Relaxed structures from a DFT study of W(NtBu)2(NMe2)2 adsorbed on bare bixbyite In2O3(111)

They can include metastable forms and reference structures, such as a clean host or a free molecule. Learned potentials proposed many of the starting structures, and made any amorphous part.

A slab (C12H30In48N4O72W), relaxed in r2SCAN+rVV10 with the first 40 atoms held:
167
Lattice="14.3236 0 0 -7.1618 12.4046 0 0 0 32" pbc="T T F"
O -0.072 6.263 5
O 1.769 9.211 5
O -1.705 9.331 5
O 3.417 6.011 5.369
O -3.668 6.436 5.37
O 0.243 12.359 5.369
O 10.505 0.03 5.508
O 8.788 2.981 5.468
O 1.933 3.287 5.507
O 5.347 3.3 5.468
O 7.343 6.12 5.468
O 9.039 9.083 5.508
In -0.003 8.268 5.784
In 6.966 1.944 5.857
In 9.152 5.06 5.857
In 5.36 5.396 5.857
In -1.804 5.543 5.966
In 3.259 8.071 5.965
In -1.462 11.191 5.966
In 10.611 2.016 6.104
In 3.6 2.203 6.105
In 1.517 5.307 6.093
In 7.268 8.181 6.105
In -3.327 8.433 6.094
In 1.802 11.065 6.093
In 0.326 2.225 6.333
In -5.4 11.005 6.333
In 5.066 11.575 6.333
O 1.904 0.682 6.372
O 12.775 1.308 6.37
O 6.798 10.41 6.373
O 5.116 0.781 6.595
O 11.085 4.04 6.595
O 5.277 7.579 6.595
O -0.346 4.232 6.854
O 3.665 9.989 6.854
O -3.326 10.585 6.854
O 1.596 7.308 7.069
O -1.633 7.364 7.07
O 0.03 10.133 7.069
O 5.462 5.035 7.94
O 7.21 2.19 7.95
O 8.823 5.163 7.965
O 10.531 1.819 8.235
O 3.466 2.378 8.233
O 7.497 8.209 8.232
O 1.92 4.868 8.37
O -3.905 8.282 8.374
O 1.977 11.651 8.354
O 0.307 1.997 8.473
O -5.595 11.133 8.471
O 5.287 11.687 8.469
In 5.609 7.132 8.735
In 2.042 0.819 8.823
In 5.345 1.285 8.752
In 12.583 1.37 8.832
In 10.53 4.004 8.775
In 6.85 10.217 8.831
In 7.159 4.133 8.958
In -0.013 4.151 8.986
In -3.578 10.323 8.977
In 3.585 10.348 8.963
In 1.734 6.916 9.12
In -2.054 7.41 9.138
In 0.301 10.453 9.11
In 8.715 1.139 9.168
In 3.793 4.281 9.165
In 8.972 6.977 9.205
O 1.886 9.026 9.444
O -0.327 6.271 9.527
O -1.567 9.508 9.492
O -1.941 3.412 9.604
O 5.181 9.034 9.582
O -3.255 12.371 9.582
O 6.824 0.054 9.707
O 3.829 6.449 9.668
O 10.837 5.884 9.807
O 8.853 3.192 9.947
O 5.515 3.11 9.978
O 7.075 6.069 9.963
O 1.619 0.894 10.874
O 12.728 0.971 10.886
O 7.113 10.55 10.887
O 0.305 4.035 11.12
O -3.84 10.084 11.099
O 3.506 10.701 11.085
O 9.03 0.684 11.346
O 3.227 4.219 11.31
O 9.135 7.519 11.324
O 1.64 6.983 11.398
In 2.11 9.115 11.576
In -1.761 9.651 11.621
O 0.366 10.26 11.587
In -0.248 6.063 11.701
O -1.863 7.577 11.674
In 7.04 0.071 11.834
In 3.718 6.268 11.787
In 1.795 2.725 11.947
In -1.532 2.97 11.87
In 5.348 9.62 11.866
In -3.84 12.232 11.851
In 11.053 0.213 11.97
In 8.914 2.857 12.039
In 10.639 6.13 11.967
In 8.606 9.488 11.979
In 5.148 3.204 12.069
In 7.299 6.34 12.055
In 14.317 0.002 12.158
O 8.857 4.928 12.355
O 6.942 2.124 12.478
O 10.877 2.285 12.542
O 5.494 5.288 12.483
O 3.812 8.251 12.458
O -1.888 11.573 12.456
O 3.645 1.831 12.582
O -1.957 4.998 12.579
O 6.893 8.324 12.615
O 0.07 2.002 12.968
O -5.468 11.344 12.957
O 5.375 11.485 12.964
H 2.115 5.065 13.755
H 1.748 7.432 13.898
N 0.212 5.981 13.97
H -2.839 8.435 14.01
H 0.75 3.936 14.072
H 0.111 8.09 14.148
H -4.615 8.353 14.135
N -3.632 6.484 14.246
C 1.169 4.919 14.304
C 0.785 7.265 14.395
C -3.669 7.927 14.506
H 12.455 1.286 14.744
W -1.746 5.601 14.696
H 9.535 4.801 14.795
H 8.64 6.331 14.768
C 9.6 5.862 15.02
H 10.843 1.818 15.247
N -1.882 3.933 15.215
H 1.416 4.934 15.373
H 0.953 7.277 15.476
C 11.858 1.62 15.594
H -3.614 8.147 15.575
H 0.162 2.289 15.702
H 9.772 6.004 16.094
N -1.53 6.585 16.146
C 12.471 2.882 16.21
H 11.838 0.819 16.336
C -0.395 2.604 16.587
H -0.058 8.858 16.644
H -1.783 9.238 16.56
H 0.069 3.498 17.009
H 10.637 3.541 17.162
C -1.012 8.752 17.16
H -0.347 1.804 17.329
C 11.669 3.312 17.438
C -1.355 7.274 17.395
H 0.71 6.628 17.619
H -3.467 7.716 17.7
H -2.21 4.201 17.886
H -0.94 9.278 18.114
H 11.661 2.513 18.182
C -0.224 6.599 18.184
C -2.657 7.189 18.206
H -0.468 5.556 18.387
H -2.958 6.152 18.35
H -0.066 7.114 19.134
H -2.513 7.651 19.185

A slab (C12H30In48N4O72W), relaxed in r2SCAN+rVV10 with the first 40 atoms held:
167
Lattice="14.3236 0 0 -7.1618 12.4046 0 0 0 32" pbc="T T F"
O -0.072 6.263 5
O 1.769 9.211 5
O -1.705 9.331 5
O 3.417 6.011 5.369
O -3.668 6.436 5.37
O 0.243 12.359 5.369
O 10.505 0.03 5.508
O 8.788 2.981 5.468
O 1.933 3.287 5.507
O 5.347 3.3 5.468
O 7.343 6.12 5.468
O 9.039 9.083 5.508
In -0.003 8.268 5.784
In 6.966 1.944 5.857
In 9.152 5.06 5.857
In 5.36 5.396 5.857
In -1.804 5.543 5.966
In 3.259 8.071 5.965
In -1.462 11.191 5.966
In 10.611 2.016 6.104
In 3.6 2.203 6.105
In 1.517 5.307 6.093
In 7.268 8.181 6.105
In -3.327 8.433 6.094
In 1.802 11.065 6.093
In 0.326 2.225 6.333
In -5.4 11.005 6.333
In 5.066 11.575 6.333
O 1.904 0.682 6.372
O 12.775 1.308 6.37
O 6.798 10.41 6.373
O 5.116 0.781 6.595
O 11.085 4.04 6.595
O 5.277 7.579 6.595
O -0.346 4.232 6.854
O 3.665 9.989 6.854
O -3.326 10.585 6.854
O 1.596 7.308 7.069
O -1.633 7.364 7.07
O 0.03 10.133 7.069
O 7.207 2.195 7.983
O 5.45 5.036 7.972
O 8.801 5.13 7.96
O 10.506 1.82 8.239
O 3.497 2.391 8.248
O 7.486 8.213 8.226
O -3.917 8.287 8.345
O 1.942 4.857 8.383
O 1.97 11.652 8.377
O 0.311 1.993 8.459
O -5.605 11.139 8.46
O 5.273 11.681 8.465
In 5.597 7.123 8.746
In 2.05 0.827 8.803
In 5.364 1.294 8.806
In 12.581 1.365 8.812
In 10.513 3.979 8.765
In 6.843 10.22 8.823
In 0.002 4.136 8.966
In 7.153 4.127 9.018
In -3.594 10.327 8.953
In 3.572 10.338 8.969
In 1.738 6.905 9.109
In -2.051 7.44 9.108
In 0.299 10.463 9.119
In 8.712 1.152 9.233
In 3.806 4.272 9.237
In 8.97 6.976 9.163
O -0.312 6.282 9.479
O 1.875 8.992 9.471
O -1.579 9.528 9.463
O -1.934 3.404 9.57
O 5.173 9.027 9.582
O -3.257 12.366 9.55
O 10.849 5.885 9.697
O 3.792 6.461 9.706
O 6.847 0.062 9.789
O 8.86 3.226 10.049
O 7.111 6.094 9.953
O 5.527 3.117 10.091
O 1.601 0.895 10.842
O 12.748 0.96 10.856
O 7.113 10.548 10.872
O 0.347 4.037 11.085
O -3.873 10.073 11.053
O 3.483 10.691 11.086
O 9.196 7.507 11.326
O 9.081 0.748 11.362
O 3.227 4.248 11.408
In -0.331 6.045 11.607
O 1.54 6.963 11.586
O -1.923 7.579 11.573
In 2.093 9.092 11.602
In -1.805 9.657 11.588
O 0.341 10.192 11.567
In -1.49 2.963 11.825
In 10.716 6.08 11.817
In 3.695 6.29 11.829
In -3.849 12.229 11.787
In 11.082 0.204 11.944
In 5.351 9.62 11.854
In -0.008 12.361 11.945
In 1.802 2.711 11.954
In 7.36 6.377 12.04
In 8.61 9.495 11.97
In 0.003 0.002 12.151
In 9.024 2.89 12.185
In 5.137 3.272 12.234
O -1.938 4.984 12.427
O 8.959 5.002 12.433
O 5.535 5.398 12.375
O -1.924 11.568 12.385
O 3.645 1.794 12.508
O 3.803 8.266 12.47
O 6.966 2.081 12.646
O 10.98 2.258 12.603
O 6.918 8.348 12.605
O -5.455 11.349 12.939
O 5.388 11.475 12.949
O 0.082 2.006 12.95
H 2.199 11.034 13.927
H 9.74 0.377 14.089
H 10.93 4.243 14.233
N 0.516 12.305 14.183
H -0.088 10.288 14.318
C 1.926 11.976 14.428
N 5.509 3.258 14.584
H 6.746 4.97 14.739
H -1.353 11.457 14.705
W 7.13 1.892 14.766
N 8.663 2.809 14.829
C -0.291 11.248 14.812
H 4.018 1.776 14.864
H 3.432 3.431 14.938
H 9.671 5.301 14.909
H 11.191 1.899 15.045
H 5.026 5.277 15.005
C 10.396 4.519 15.141
C 4.27 2.776 15.213
C 5.838 4.564 15.181
H 2.124 11.839 15.498
C 9.698 3.303 15.751
H 11.123 4.907 15.858
H -0.032 11.151 15.87
C 10.731 2.199 15.988
H 4.359 2.783 16.303
H 5.985 4.463 16.264
N 6.741 1.446 16.425
H 10.268 1.333 16.464
H 11.517 2.574 16.648
H 8.315 4.489 16.933
C 9.064 3.71 17.08
H -1.826 11.596 17.122
H 4.284 0.609 17.191
H 8.589 2.853 17.549
C 5.119 0.103 17.677
C 6.348 1.019 17.744
H 9.837 4.093 17.749
H 0.622 11.788 17.804
H 5.147 2.778 18.204
C 7.52 0.264 18.39
H 8.401 0.902 18.465
C 6.007 2.244 18.608
H 6.846 2.936 18.665
H -2.351 12.227 18.686
H 0.081 12.342 19.394
H 5.759 1.915 19.619

A slab (C12H30In48N4O72W), relaxed in r2SCAN+rVV10 with the first 40 atoms held:
167
Lattice="14.3236 0 0 -7.1618 12.4046 0 0 0 32" pbc="T T F"
O -0.072 6.263 5
O 1.769 9.211 5
O -1.705 9.331 5
O 3.417 6.011 5.369
O -3.668 6.436 5.37
O 0.243 12.359 5.369
O 10.505 0.03 5.508
O 8.788 2.981 5.468
O 1.933 3.287 5.507
O 5.347 3.3 5.468
O 7.343 6.12 5.468
O 9.039 9.083 5.508
In -0.003 8.268 5.784
In 6.966 1.944 5.857
In 9.152 5.06 5.857
In 5.36 5.396 5.857
In -1.804 5.543 5.966
In 3.259 8.071 5.965
In -1.462 11.191 5.966
In 10.611 2.016 6.104
In 3.6 2.203 6.105
In 1.517 5.307 6.093
In 7.268 8.181 6.105
In -3.327 8.433 6.094
In 1.802 11.065 6.093
In 0.326 2.225 6.333
In -5.4 11.005 6.333
In 5.066 11.575 6.333
O 1.904 0.682 6.372
O 12.775 1.308 6.37
O 6.798 10.41 6.373
O 5.116 0.781 6.595
O 11.085 4.04 6.595
O 5.277 7.579 6.595
O -0.346 4.232 6.854
O 3.665 9.989 6.854
O -3.326 10.585 6.854
O 1.596 7.308 7.069
O -1.633 7.364 7.07
O 0.03 10.133 7.069
O 7.234 2.218 7.936
O 5.423 5.067 7.97
O 8.812 5.149 7.951
O 10.529 1.809 8.233
O 3.46 2.387 8.229
O 7.475 8.208 8.233
O -3.908 8.283 8.349
O 1.931 4.873 8.357
O 1.98 11.619 8.375
O 0.316 2.009 8.475
O -5.611 11.137 8.467
O 5.274 11.671 8.473
In 5.337 1.29 8.73
In 10.535 3.982 8.749
In 2.041 0.822 8.827
In 12.596 1.357 8.824
In 5.58 7.115 8.776
In 6.84 10.21 8.834
In 7.161 4.134 8.96
In 0.004 4.172 9.012
In -3.601 10.325 8.962
In 3.567 10.314 8.99
In 1.782 6.914 9.08
In -2.012 7.43 9.133
In 0.297 10.443 9.125
In 8.718 1.141 9.167
In 3.785 4.275 9.204
In 8.977 6.981 9.157
O -1.606 9.521 9.439
O -1.92 3.404 9.578
O -0.216 6.343 9.627
O 1.882 8.945 9.569
O 5.167 9.011 9.593
O -3.262 12.37 9.571
O 6.822 0.101 9.652
O 10.873 5.882 9.684
O 3.765 6.45 9.815
O 5.53 3.09 9.953
O 8.873 3.219 9.978
O 7.116 6.073 9.95
O 1.611 0.88 10.878
O 12.724 0.951 10.876
O 7.104 10.512 10.891
O 0.347 4.077 11.142
O -3.87 10.081 11.081
O 3.501 10.664 11.111
O 9.05 0.682 11.319
O 3.242 4.158 11.3
O 9.197 7.477 11.323
O 0.285 10.351 11.357
O -1.924 7.592 11.587
In -1.794 9.677 11.572
In 2.044 9.186 11.72
In 7.026 0.09 11.773
In -1.52 2.955 11.841
In -0.309 6.085 11.817
In 10.719 6.063 11.807
In -3.859 12.222 11.848
In 5.34 9.563 11.873
In 11.062 0.183 11.974
In 1.796 2.709 11.963
In 5.176 3.145 12.038
In 3.718 6.162 11.981
In 7.385 6.296 12.047
In 8.606 9.461 11.982
In 8.971 2.851 12.072
O 1.505 7.054 12.188
In 7.148 12.385 12.167
O -1.971 4.955 12.427
O 5.624 5.195 12.361
O -1.906 11.591 12.432
O 6.988 2.115 12.477
O 8.999 4.948 12.47
O 3.66 1.802 12.587
O 10.908 2.233 12.596
O 3.815 8.21 12.566
O 6.917 8.274 12.602
O 0.062 1.993 12.949
O -5.476 11.319 12.958
O 5.384 11.44 12.964
H -0.578 9.203 13.893
N 1.522 9.422 13.919
H 1.579 4.35 13.97
H -0.017 10.887 14.02
H 2.278 11.39 13.976
H -2.386 6.595 14.103
H 3.208 3.635 14.229
N 3.148 5.763 14.168
H 3.508 10.122 14.2
C 0.183 9.854 14.327
W 1.84 7.389 14.437
C 2.482 10.404 14.431
C 2.537 4.465 14.486
H -1.179 4.416 14.61
N 0.206 6.695 14.646
H 5.078 5.056 14.668
H 4.909 6.812 14.679
C 4.406 5.877 14.928
C -2.17 6.945 15.111
H -2.117 8.036 15.113
H 0.071 9.806 15.418
H 2.384 10.53 15.513
H 2.322 4.386 15.559
C -0.97 4.8 15.608
C -0.849 6.327 15.587
H -2.984 6.638 15.77
H -0.052 4.346 15.982
H 4.198 5.85 15.999
N 2.413 7.778 16.05
H -1.791 4.504 16.265
H 4.278 9.696 16.522
H 5.022 8.1 16.645
C -0.553 6.842 16.991
H -0.487 7.93 16.994
C 4.341 8.796 17.133
C 2.958 8.159 17.332
H 0.39 6.437 17.354
H 1.853 10.042 17.397
H -1.35 6.539 17.672
H 3.837 6.231 17.867
C 2.024 9.166 18.022
H 4.764 9.068 18.103
C 3.098 6.933 18.249
H 1.063 8.71 18.254
H 2.148 6.412 18.362
H 2.48 9.499 18.956
H 3.427 7.262 19.236

The free adsorbate (C12H30N4W), relaxed in r2SCAN+rVV10:
47
C12H30N4W
W -0.035 0.241 -0.742
C -1.005 -3.731 -0.361
C -0.259 -2.675 0.464
C 1.172 -3.146 0.743
C -0.996 -2.43 1.784
N -0.205 -1.459 -0.297
H -0.497 -3.897 -1.312
H -2.024 -3.398 -0.567
H -1.053 -4.679 0.18
H 1.711 -2.39 1.316
H 1.168 -4.08 1.309
H 1.706 -3.309 -0.195
H -2.005 -2.061 1.59
H -0.466 -1.681 2.375
H -1.065 -3.351 2.367
C 1.428 1.16 2.656
C 0.337 1.929 1.904
C -0.999 1.805 2.644
C 0.731 3.406 1.786
N 0.193 1.387 0.582
H 1.156 0.106 2.737
H 2.375 1.227 2.118
H 1.566 1.565 3.661
H -1.781 2.338 2.102
H -1.289 0.756 2.721
H -0.924 2.223 3.65
H 1.678 3.504 1.252
H 0.843 3.856 2.775
H -0.033 3.959 1.237
C 2.406 1.553 -1.98
N 1.551 0.385 -1.893
C 2.012 -0.683 -2.76
H 2.412 1.963 -2.999
H 2.064 2.328 -1.298
H 3.444 1.295 -1.724
H 1.999 -0.371 -3.813
H 1.379 -1.563 -2.655
H 3.045 -0.967 -2.513
C -2.56 -0.173 -2.373
N -1.682 0.752 -1.683
C -2.172 2.116 -1.76
H -3.577 -0.13 -1.957
H -2.191 -1.193 -2.278
H -2.632 0.073 -3.441
H -1.521 2.788 -1.204
H -3.186 2.189 -1.343
H -2.217 2.461 -2.802
